Relaxed structures from a DFT study of an adlayer of NH2 on Ir(211)

They can include metastable forms and reference structures, such as a clean host or a free molecule. Learned potentials proposed many of the starting structures, and made any amorphous part.

A slab (H36Ir72N18), relaxed in rev-vdW-DF2 with the first 36 atoms held:
126
Lattice="10.5678 0 0 -2.1136 10.3543 0 0 0 25" pbc="T T F"
Ir 9.511 0.863 6
Ir 7.397 2.589 6
Ir 5.284 4.314 6
Ir 3.17 6.04 6
Ir 1.057 7.766 6
Ir -1.057 9.492 6
Ir 3.523 0 6.788
Ir 1.409 1.726 6.788
Ir -0.705 3.451 6.788
Ir 7.75 5.177 6.788
Ir 5.636 6.903 6.788
Ir 3.523 8.629 6.788
Ir 5.988 0.863 7.575
Ir 3.875 2.589 7.575
Ir 1.761 4.314 7.575
Ir -0.352 6.04 7.575
Ir 8.102 7.766 7.575
Ir 5.988 9.492 7.575
Ir 0 0 8.363
Ir 8.454 1.726 8.363
Ir 6.341 3.451 8.363
Ir 4.227 5.177 8.363
Ir 2.114 6.903 8.363
Ir 0 8.629 8.363
Ir 2.466 0.863 9.151
Ir 0.352 2.589 9.151
Ir 8.806 4.314 9.151
Ir 6.693 6.04 9.151
Ir 4.579 7.766 9.151
Ir 2.466 9.492 9.151
Ir 7.045 0 9.938
Ir 4.932 1.726 9.938
Ir 2.818 3.451 9.938
Ir 0.705 5.177 9.938
Ir -1.409 6.903 9.938
Ir 7.045 8.629 9.938
Ir 9.491 0.844 10.716
Ir 7.368 2.573 10.717
Ir 5.265 4.293 10.708
Ir 3.138 6.03 10.712
Ir 1.037 7.746 10.717
Ir -1.082 9.478 10.712
Ir 1.384 1.722 11.509
Ir 9.839 3.433 11.486
Ir 7.724 5.171 11.508
Ir 5.622 6.879 11.471
Ir 3.503 8.626 11.502
Ir 1.385 10.338 11.485
Ir 5.994 0.836 12.323
Ir 3.861 2.591 12.294
Ir 1.76 4.287 12.313
Ir -0.364 6.038 12.288
Ir 8.107 7.733 12.323
Ir 5.974 9.494 12.29
Ir 8.473 1.787 13.024
Ir 4.252 5.234 12.985
Ir 0.019 8.696 13.011
Ir 0.023 0.04 13.074
Ir 6.349 3.499 13.072
Ir 2.144 6.951 13.074
Ir 2.501 0.88 13.79
Ir 8.829 4.323 13.785
Ir 4.603 7.773 13.758
Ir 0.332 2.642 13.873
Ir 6.661 6.104 13.879
Ir 2.44 9.546 13.871
Ir 7.048 8.594 14.639
Ir 4.932 1.694 14.663
Ir 0.66 5.094 14.674
N 3.786 4.853 14.904
N -0.273 8.124 14.925
N 8.087 1.256 14.955
Ir 2.699 3.191 14.987
Ir 8.995 6.636 14.993
N 1.754 6.679 15.037
Ir 4.777 10.018 14.992
N 6.124 3.248 15.077
H 0.664 7.592 15.149
N 8.331 10.092 15.082
H 3.215 5.638 15.205
H 8.948 0.963 15.393
H -1.342 9.777 15.438
H 7.021 3.087 15.532
H 4.6 4.869 15.531
H 10.298 0.636 15.63
H 7.746 1.97 15.594
H 5.82 4.106 15.58
N 4.371 8.107 15.727
H -0.397 8.815 15.669
N 2.25 1.295 15.787
N 8.557 4.719 15.774
H 2.41 6.697 15.834
N -0.22 2.296 15.896
N 6.044 5.824 15.887
H 5.322 6.55 16.049
H 3.392 8.037 15.999
N 1.862 9.339 16.041
H 9.462 2.779 16.059
H 1.026 9.921 16.147
H 1.335 1.277 16.248
H 7.65 4.658 16.241
H 3.081 1.23 16.446
H 9.385 4.592 16.423
H 1.652 8.392 16.371
H 0.419 2.822 16.499
H 6.795 6.091 16.531
H 2.577 9.768 16.637
N 4.718 1.564 16.733
N 0.454 4.969 16.74
N 6.862 8.441 16.742
H 5.884 8.122 16.868
N 6.942 0.064 17.032
N 2.78 3.62 17.009
N 9.053 7.032 17.041
H 5.533 1.009 17.082
H 4.889 2.506 17.104
H 1.256 4.393 17.089
H 0.649 5.904 17.123
H 7.626 7.795 17.112
H 3.478 4.349 17.206
H 6.968 9.361 17.176
H 7.749 0.635 17.316
H -0.791 7.731 17.262
H 3.09 2.798 17.538
H -1.207 6.185 17.531
H 4.868 9.558 17.584

A slab (H36Ir72N18), relaxed in rev-vdW-DF2 with the first 36 atoms held:
126
Lattice="10.5678 0 0 -2.1136 10.3543 0 0 0 25" pbc="T T F"
Ir 9.511 0.863 6
Ir 7.397 2.589 6
Ir 5.284 4.314 6
Ir 3.17 6.04 6
Ir 1.057 7.766 6
Ir -1.057 9.492 6
Ir 3.523 0 6.788
Ir 1.409 1.726 6.788
Ir -0.705 3.451 6.788
Ir 7.75 5.177 6.788
Ir 5.636 6.903 6.788
Ir 3.523 8.629 6.788
Ir 5.988 0.863 7.575
Ir 3.875 2.589 7.575
Ir 1.761 4.314 7.575
Ir -0.352 6.04 7.575
Ir 8.102 7.766 7.575
Ir 5.988 9.492 7.575
Ir 0 0 8.363
Ir 8.454 1.726 8.363
Ir 6.341 3.451 8.363
Ir 4.227 5.177 8.363
Ir 2.114 6.903 8.363
Ir 0 8.629 8.363
Ir 2.466 0.863 9.151
Ir 0.352 2.589 9.151
Ir 8.806 4.314 9.151
Ir 6.693 6.04 9.151
Ir 4.579 7.766 9.151
Ir 2.466 9.492 9.151
Ir 7.045 0 9.938
Ir 4.932 1.726 9.938
Ir 2.818 3.451 9.938
Ir 0.705 5.177 9.938
Ir -1.409 6.903 9.938
Ir 7.045 8.629 9.938
Ir 5.258 4.326 10.649
Ir 9.47 0.868 10.71
Ir 7.391 2.555 10.697
Ir 3.144 6.026 10.679
Ir 1.04 7.759 10.671
Ir -1.069 9.481 10.675
Ir 1.384 1.736 11.484
Ir 9.853 3.439 11.546
Ir 7.732 5.191 11.458
Ir 5.644 6.902 11.529
Ir 3.497 8.635 11.488
Ir 1.424 10.341 11.515
Ir 5.953 0.874 12.339
Ir 3.862 2.6 12.28
Ir -0.362 6.043 12.316
Ir 5.984 9.474 12.3
Ir 1.727 4.316 12.382
Ir 8.088 7.771 12.362
Ir 0.026 0.026 12.935
Ir 6.326 3.519 12.883
Ir 4.184 5.147 12.965
Ir 2.113 6.936 12.962
Ir -0.028 8.599 12.971
Ir 8.465 1.772 13.174
Ir 2.524 0.888 13.746
Ir 8.777 4.401 13.763
Ir 4.57 7.772 13.761
Ir 0.39 2.41 14.064
Ir 6.606 5.911 14.073
Ir 2.398 9.329 14.131
N 5.8 3.036 14.726
Ir 4.911 10.318 14.668
Ir 2.869 3.506 14.771
N 1.679 6.407 14.848
Ir -1.334 6.963 14.76
N 8.081 9.817 14.805
Ir 4.73 1.452 15.102
H 6.693 2.807 15.129
Ir 0.475 4.884 15.073
Ir 6.827 8.354 15.075
N 8.169 1.488 15.242
H 5.4 3.846 15.203
H -1.621 9.382 15.233
H 9.944 0.283 15.346
H 2.542 5.997 15.307
N 1.412 1.131 15.414
N 7.642 4.659 15.44
H 1.296 7.208 15.354
H 4.647 5.294 15.505
N 3.48 8.083 15.462
H 0.496 8.682 15.5
H 1.014 0.287 15.819
H 9.017 1.274 15.777
H 7.656 2.078 15.919
N -0.294 3.165 15.893
H 7.049 3.993 15.935
N 3.755 4.981 15.886
N 6.019 6.686 15.934
H 2.992 7.304 15.897
N -0.416 8.423 15.881
N 1.864 10.137 15.991
H 9.286 3.204 16.14
H 1.807 1.764 16.186
H 8.096 5.298 16.184
H 5.044 6.741 16.236
H 3.915 8.695 16.204
H 0.889 10.155 16.299
H 0.291 2.848 16.677
H 6.621 6.335 16.69
N 8.78 6.487 16.744
H 2.488 9.792 16.733
N 4.638 10.045 16.733
N 2.44 2.996 16.762
H 3.837 4.729 16.877
H -0.341 8.156 16.869
N 5.334 2.061 16.993
H 6.486 0.61 17.116
H 5.134 3.057 17.148
N 0.918 5.278 17.058
N 7.3 8.768 17.053
H 5.551 9.826 17.129
H 2.055 3.858 17.197
H -0.928 6.256 17.239
H 1.023 6.283 17.243
H 8.37 7.35 17.159
H 7.522 9.754 17.235
H 3.292 2.72 17.251
H 4.835 1.56 17.739
H 0.181 4.94 17.688
H 6.548 8.51 17.702

A slab (H38Ir72N19), relaxed in rev-vdW-DF2 with the first 36 atoms held:
129
Lattice="10.5678 0 0 -2.1136 10.3543 0 0 0 25" pbc="T T F"
Ir 9.511 0.863 6
Ir 7.397 2.589 6
Ir 5.284 4.314 6
Ir 3.17 6.04 6
Ir 1.057 7.766 6
Ir -1.057 9.492 6
Ir 3.523 0 6.788
Ir 1.409 1.726 6.788
Ir -0.705 3.451 6.788
Ir 7.75 5.177 6.788
Ir 5.636 6.903 6.788
Ir 3.523 8.629 6.788
Ir 5.988 0.863 7.575
Ir 3.875 2.589 7.575
Ir 1.761 4.314 7.575
Ir -0.352 6.04 7.575
Ir 8.102 7.766 7.575
Ir 5.988 9.492 7.575
Ir 0 0 8.363
Ir 8.454 1.726 8.363
Ir 6.341 3.451 8.363
Ir 4.227 5.177 8.363
Ir 2.114 6.903 8.363
Ir 0 8.629 8.363
Ir 2.466 0.863 9.151
Ir 0.352 2.589 9.151
Ir 8.806 4.314 9.151
Ir 6.693 6.04 9.151
Ir 4.579 7.766 9.151
Ir 2.466 9.492 9.151
Ir 7.045 0 9.938
Ir 4.932 1.726 9.938
Ir 2.818 3.451 9.938
Ir 0.705 5.177 9.938
Ir -1.409 6.903 9.938
Ir 7.045 8.629 9.938
Ir 9.496 0.85 10.704
Ir 7.377 2.575 10.707
Ir 5.287 4.327 10.689
Ir 3.125 6.027 10.733
Ir 1.034 7.748 10.738
Ir -1.073 9.489 10.708
Ir 3.515 0 11.462
Ir 5.683 6.887 11.518
Ir 3.534 8.599 11.488
Ir 1.402 1.746 11.569
Ir 9.866 3.421 11.568
Ir 7.738 5.144 11.578
Ir 5.957 0.836 12.2
Ir 3.84 2.602 12.231
Ir 8.118 7.791 12.231
Ir 6.017 9.47 12.2
Ir 1.761 4.317 12.38
Ir -0.313 6.037 12.374
Ir 8.355 1.642 13.035
Ir 6.271 3.378 13.005
Ir 4.244 5.236 12.987
Ir 2.175 7.042 13.14
Ir -0.006 8.672 13.1
Ir 8.397 10.322 13.057
Ir 2.699 0.853 13.811
Ir 4.772 7.934 13.833
Ir 0.181 2.421 13.936
Ir 8.795 4.252 13.934
Ir 2.804 9.695 13.923
Ir 6.569 5.881 14.09
Ir 9.055 6.993 14.44
H 4.507 2.97 14.588
N 5.45 2.658 14.845
N 7.528 0.906 14.945
H 6.687 1.495 14.879
N 3.728 4.812 14.911
H 8.988 0.071 14.956
N 0.043 9.576 14.973
Ir 0.444 5.444 15.095
N 1.724 7.034 15.145
N 7.717 9.857 15.059
Ir 2.358 3.335 15.153
H 3.342 5.695 15.246
H -0.917 9.56 15.309
N 9.443 3.017 15.407
H 1.135 7.842 15.36
H 4.585 4.667 15.452
N 7.578 4.741 15.477
H 8.722 2.37 15.722
H 5.742 3.196 15.675
Ir 6.838 8.082 15.691
H 10.354 0.015 15.784
H 7.952 1.192 15.846
N 1.046 1.874 15.807
H 2.52 7.101 15.828
H 0.7 9.392 15.76
Ir 4.525 9.527 15.794
Ir 4.588 1.019 15.928
H 7.09 3.94 15.896
H 1.531 0.989 15.968
N 5.78 6.382 16.034
H 9.846 3.503 16.205
H 8.129 5.211 16.22
H 4.794 6.642 16.21
N 8.751 7.651 16.303
N 1.723 4.68 16.511
H 0.469 2.1 16.627
N 3.443 2.569 16.68
H -1.33 8.471 16.689
H 6.1 5.774 16.802
H 2.438 5.337 16.867
N -0.668 5.441 17.006
H 8.829 6.879 16.984
N 3.594 8.055 16.958
H 4.124 3.214 17.113
H 2.676 8.433 17.23
H 1.27 4.275 17.339
N 1.502 10.129 17.277
N 5.687 2 17.434
H 2.828 2.243 17.443
N 7.44 0.023 17.506
H 6.603 1.507 17.521
H -0.579 4.557 17.536
H 2.75 0.211 17.635
H -0.115 6.09 17.585
H 6.266 10.009 17.715
H 4.098 7.931 17.848
N 6.878 8.294 17.796
H 5.93 8.112 18.143
H 2.086 10.038 18.12
H 7.433 7.512 18.173
H 5.234 1.827 18.346
H 4.766 10.116 18.329

A slab (H38Ir72N19), relaxed in rev-vdW-DF2 with the first 36 atoms held:
129
Lattice="10.5678 0 0 -2.1136 10.3543 0 0 0 25" pbc="T T F"
Ir 9.511 0.863 6
Ir 7.397 2.589 6
Ir 5.284 4.314 6
Ir 3.17 6.04 6
Ir 1.057 7.766 6
Ir -1.057 9.492 6
Ir 3.523 0 6.788
Ir 1.409 1.726 6.788
Ir -0.705 3.451 6.788
Ir 7.75 5.177 6.788
Ir 5.636 6.903 6.788
Ir 3.523 8.629 6.788
Ir 5.988 0.863 7.575
Ir 3.875 2.589 7.575
Ir 1.761 4.314 7.575
Ir -0.352 6.04 7.575
Ir 8.102 7.766 7.575
Ir 5.988 9.492 7.575
Ir 0 0 8.363
Ir 8.454 1.726 8.363
Ir 6.341 3.451 8.363
Ir 4.227 5.177 8.363
Ir 2.114 6.903 8.363
Ir 0 8.629 8.363
Ir 2.466 0.863 9.151
Ir 0.352 2.589 9.151
Ir 8.806 4.314 9.151
Ir 6.693 6.04 9.151
Ir 4.579 7.766 9.151
Ir 2.466 9.492 9.151
Ir 7.045 0 9.938
Ir 4.932 1.726 9.938
Ir 2.818 3.451 9.938
Ir 0.705 5.177 9.938
Ir -1.409 6.903 9.938
Ir 7.045 8.629 9.938
Ir 9.497 0.85 10.679
Ir 7.365 2.579 10.69
Ir 5.27 4.325 10.716
Ir 3.143 6.016 10.744
Ir 1.036 7.755 10.733
Ir -1.063 9.491 10.71
Ir 3.534 0 11.498
Ir 1.413 1.745 11.542
Ir 9.857 3.439 11.52
Ir 7.705 5.151 11.548
Ir 5.668 6.883 11.544
Ir 3.529 8.595 11.49
Ir 5.98 0.832 12.236
Ir 3.821 2.605 12.246
Ir 8.116 7.803 12.245
Ir 6.013 9.48 12.22
Ir 1.744 4.318 12.34
Ir -0.377 6.057 12.292
Ir 8.403 1.693 12.93
Ir 10.517 0.027 13.023
Ir 6.258 3.333 13.041
Ir 4.219 5.203 13.059
Ir 2.179 7.026 13.14
Ir 0.004 8.685 13.133
Ir 2.585 0.874 13.837
Ir 4.76 7.908 13.837
Ir 8.759 4.223 13.9
Ir 2.749 9.643 13.923
Ir 0.327 2.538 14.037
Ir 6.566 5.892 14.141
Ir 9.055 6.905 14.443
Ir 0.575 5.225 14.602
H 4.492 2.889 14.691
H 8.887 0.112 14.922
N 5.433 2.531 14.897
N 7.709 9.964 14.922
N -0.065 9.55 15.01
H 6.797 1.311 15.084
N 3.775 4.81 15.057
N 1.658 6.859 15.094
H 8.704 2.057 15.247
N 9.337 2.873 15.266
H 3.527 5.722 15.449
H 1.018 7.609 15.377
H -1.02 9.479 15.367
N 7.477 0.644 15.459
H 4.675 4.604 15.501
N 7.54 4.644 15.461
H 10.331 0.163 15.625
Ir 2.348 3.434 15.576
H 5.759 3.02 15.746
Ir 6.945 8.211 15.713
H 7.083 3.811 15.845
H 2.436 6.863 15.805
H 0.618 9.333 15.764
Ir 4.401 9.269 15.935
Ir 4.583 0.847 15.97
N 0.95 2.023 15.998
N 5.954 6.495 16.127
H 1.345 1.09 16.16
H 8.035 5.104 16.228
H 4.948 6.646 16.268
H 7.804 1.037 16.354
N 8.711 7.338 16.409
H 0.157 2.212 16.627
H -0.714 4.118 16.556
N -0.108 4.963 16.603
N 3.521 2.351 16.823
H 6.279 5.831 16.844
N 3.409 7.661 16.89
H -1.216 7.994 16.877
H -0.608 5.778 16.951
H 0.791 4.801 17.186
H 8.386 6.711 17.161
H 2.5 8.045 17.191
H 4.221 2.952 17.284
N 2.312 4.55 17.343
H 2.856 5.422 17.269
N 1.466 9.937 17.271
H 8.369 9.549 17.444
N 5.761 1.69 17.517
N 7.391 9.224 17.492
H 2.736 0.043 17.65
H 2.925 1.979 17.582
H 6.84 10.089 17.569
H 6.517 1.024 17.766
H 3.916 7.503 17.771
N 4.844 9.638 17.947
H 2.704 4.037 18.14
H 2.039 9.772 18.109
H 5.556 8.991 18.312
H 5.195 1.677 18.382
H 4 9.471 18.508

A slab (H38Ir72N19), relaxed in rev-vdW-DF2 with the first 36 atoms held:
129
Lattice="10.5678 0 0 -2.1136 10.3543 0 0 0 25" pbc="T T F"
Ir 9.511 0.863 6
Ir 7.397 2.589 6
Ir 5.284 4.314 6
Ir 3.17 6.04 6
Ir 1.057 7.766 6
Ir -1.057 9.492 6
Ir 3.523 0 6.788
Ir 1.409 1.726 6.788
Ir -0.705 3.451 6.788
Ir 7.75 5.177 6.788
Ir 5.636 6.903 6.788
Ir 3.523 8.629 6.788
Ir 5.988 0.863 7.575
Ir 3.875 2.589 7.575
Ir 1.761 4.314 7.575
Ir -0.352 6.04 7.575
Ir 8.102 7.766 7.575
Ir 5.988 9.492 7.575
Ir 0 0 8.363
Ir 8.454 1.726 8.363
Ir 6.341 3.451 8.363
Ir 4.227 5.177 8.363
Ir 2.114 6.903 8.363
Ir 0 8.629 8.363
Ir 2.466 0.863 9.151
Ir 0.352 2.589 9.151
Ir 8.806 4.314 9.151
Ir 6.693 6.04 9.151
Ir 4.579 7.766 9.151
Ir 2.466 9.492 9.151
Ir 7.045 0 9.938
Ir 4.932 1.726 9.938
Ir 2.818 3.451 9.938
Ir 0.705 5.177 9.938
Ir -1.409 6.903 9.938
Ir 7.045 8.629 9.938
Ir 9.493 0.854 10.702
Ir 7.375 2.575 10.712
Ir 5.273 4.323 10.71
Ir 3.141 6.016 10.744
Ir 1.035 7.754 10.734
Ir -1.064 9.492 10.708
Ir 3.529 0.002 11.488
Ir 1.409 1.758 11.549
Ir 5.673 6.88 11.53
Ir 3.53 8.596 11.486
Ir 9.85 3.416 11.568
Ir 7.716 5.153 11.553
Ir 5.965 0.841 12.213
Ir 3.819 2.607 12.235
Ir 8.118 7.803 12.244
Ir 6.019 9.469 12.207
Ir 1.747 4.326 12.343
Ir -0.369 6.056 12.291
Ir 10.548 0.031 13.015
Ir 8.366 1.64 13.032
Ir 6.254 3.364 13.017
Ir 4.22 5.214 13.058
Ir 2.176 7.021 13.146
Ir 0.016 8.69 13.137
Ir 2.592 0.881 13.832
Ir 4.75 7.887 13.81
Ir 8.733 4.218 13.897
Ir 2.737 9.661 13.897
Ir 0.329 2.551 14.06
Ir 6.573 5.918 14.148
Ir 9.063 6.917 14.435
H 4.453 2.948 14.63
Ir 0.59 5.278 14.629
H 8.996 0.111 14.845
N 5.403 2.61 14.834
N 7.777 9.965 14.932
H 6.717 1.447 14.963
N -0.023 9.558 15.022
N 7.518 0.815 15.078
N 3.766 4.847 15.064
N 1.673 6.899 15.117
N 9.438 3.043 15.369
H 3.511 5.761 15.445
H 1.035 7.651 15.397
H -0.968 9.472 15.396
H 4.664 4.655 15.52
N 7.548 4.675 15.48
H 10.386 0.176 15.634
H 8.811 2.286 15.635
Ir 2.357 3.455 15.596
H 5.733 3.116 15.67
Ir 6.975 8.232 15.708
H 2.464 6.92 15.81
H 0.675 9.362 15.768
Ir 4.47 9.399 15.804
Ir 4.629 0.932 15.924
H 7.061 3.871 15.896
H 7.957 1.116 15.964
N 1.001 2 16.032
N 5.961 6.535 16.125
H 1.436 1.079 16.152
H 9.723 3.71 16.16
H 8.149 5.078 16.212
H 4.954 6.693 16.272
N 8.71 7.34 16.385
N -0.132 5.088 16.594
H 0.294 2.155 16.762
N 3.574 2.404 16.829
H 6.295 5.876 16.841
N 3.521 7.812 16.82
H -1.207 7.978 16.864
H -0.32 6.02 16.963
H 8.462 6.631 17.089
H 2.61 8.202 17.105
H 0.695 4.778 17.162
H 4.267 3.028 17.266
H 2.78 5.468 17.262
N 1.554 10.004 17.252
N 5.896 1.871 17.361
N 2.328 4.547 17.365
N 7.43 9.24 17.49
H 8.438 9.457 17.505
H 6.965 10.157 17.518
H 2.822 0.095 17.642
H 6.705 1.251 17.552
H 3.002 2.024 17.601
H 4.026 7.704 17.711
N 4.941 9.856 17.777
H 2.829 4.082 18.13
H 2.133 9.837 18.085
H 5.581 9.168 18.195
H 5.417 1.849 18.276
H 4.08 9.821 18.336

A slab (H38Ir72N19), relaxed in rev-vdW-DF2 with the first 36 atoms held:
129
Lattice="10.5678 0 0 -2.1136 10.3543 0 0 0 25" pbc="T T F"
Ir 9.511 0.863 6
Ir 7.397 2.589 6
Ir 5.284 4.314 6
Ir 3.17 6.04 6
Ir 1.057 7.766 6
Ir -1.057 9.492 6
Ir 3.523 0 6.788
Ir 1.409 1.726 6.788
Ir -0.705 3.451 6.788
Ir 7.75 5.177 6.788
Ir 5.636 6.903 6.788
Ir 3.523 8.629 6.788
Ir 5.988 0.863 7.575
Ir 3.875 2.589 7.575
Ir 1.761 4.314 7.575
Ir -0.352 6.04 7.575
Ir 8.102 7.766 7.575
Ir 5.988 9.492 7.575
Ir 0 0 8.363
Ir 8.454 1.726 8.363
Ir 6.341 3.451 8.363
Ir 4.227 5.177 8.363
Ir 2.114 6.903 8.363
Ir 0 8.629 8.363
Ir 2.466 0.863 9.151
Ir 0.352 2.589 9.151
Ir 8.806 4.314 9.151
Ir 6.693 6.04 9.151
Ir 4.579 7.766 9.151
Ir 2.466 9.492 9.151
Ir 7.045 0 9.938
Ir 4.932 1.726 9.938
Ir 2.818 3.451 9.938
Ir 0.705 5.177 9.938
Ir -1.409 6.903 9.938
Ir 7.045 8.629 9.938
Ir 9.492 0.853 10.703
Ir 7.374 2.574 10.713
Ir 5.273 4.322 10.71
Ir 3.142 6.017 10.745
Ir 1.034 7.755 10.734
Ir -1.065 9.492 10.708
Ir 3.527 0.005 11.484
Ir 1.409 1.756 11.546
Ir 5.674 6.878 11.528
Ir 3.531 8.596 11.487
Ir 9.851 3.414 11.568
Ir 7.716 5.154 11.556
Ir 5.965 0.84 12.216
Ir 3.819 2.608 12.237
Ir 8.118 7.804 12.241
Ir 6.017 9.468 12.209
Ir 1.747 4.328 12.344
Ir -0.365 6.052 12.286
Ir 10.543 0.026 13.019
Ir 8.366 1.638 13.032
Ir 6.254 3.365 13.02
Ir 4.221 5.216 13.06
Ir 2.178 7.023 13.145
Ir 0.017 8.692 13.135
Ir 2.585 0.881 13.825
Ir 4.757 7.902 13.821
Ir 8.731 4.215 13.893
Ir 2.735 9.653 13.895
Ir 0.32 2.547 14.054
Ir 6.57 5.925 14.156
Ir 9.065 6.915 14.422
H 4.461 2.957 14.639
Ir 0.585 5.276 14.629
H 8.972 0.072 14.845
N 5.407 2.611 14.841
N 7.77 9.951 14.941
H 6.718 1.427 14.979
N -0.024 9.563 15.025
N 7.517 0.796 15.111
N 3.756 4.849 15.064
N 1.67 6.902 15.114
N 9.429 3.034 15.367
H 3.495 5.76 15.447
H 1.025 7.652 15.383
H -0.971 9.471 15.395
H 4.651 4.655 15.524
N 7.555 4.678 15.48
H 10.362 0.203 15.619
H 8.802 2.274 15.624
Ir 2.345 3.454 15.58
H 5.744 3.111 15.677
Ir 6.989 8.21 15.735
H 2.458 6.94 15.815
H 0.676 9.368 15.767
Ir 4.459 9.383 15.836
Ir 4.617 0.934 15.924
H 7.066 3.873 15.89
H 7.945 1.113 15.998
N 0.996 1.991 16.026
H 1.446 1.077 16.143
N 5.955 6.516 16.14
H 9.699 3.68 16.162
H 8.175 5.061 16.209
H 4.951 6.685 16.279
N 8.731 7.313 16.372
N -0.149 5.109 16.6
H 0.296 2.141 16.764
N 3.562 2.41 16.806
H 6.276 5.837 16.842
N 3.488 7.815 16.848
H -1.199 7.96 16.856
H -0.201 6.054 16.987
H 8.542 6.557 17.045
H 4.256 3.038 17.237
H 0.641 4.707 17.158
H 2.651 5.488 17.239
H 2.591 8.223 17.157
N 1.579 10.015 17.278
N 5.857 1.827 17.386
N 2.302 4.527 17.366
H 8.461 9.65 17.407
N 7.492 9.303 17.482
H 6.554 1.086 17.639
H 2.994 2.038 17.586
H 2.844 0.097 17.674
H 4.004 7.637 17.721
N 4.968 9.853 17.715
H 6.001 9.92 17.859
H 2.909 4.118 18.087
H 2.2 9.914 18.093
H 5.322 1.883 18.27
H 7.526 8.642 18.27
H 4.541 9.295 18.462
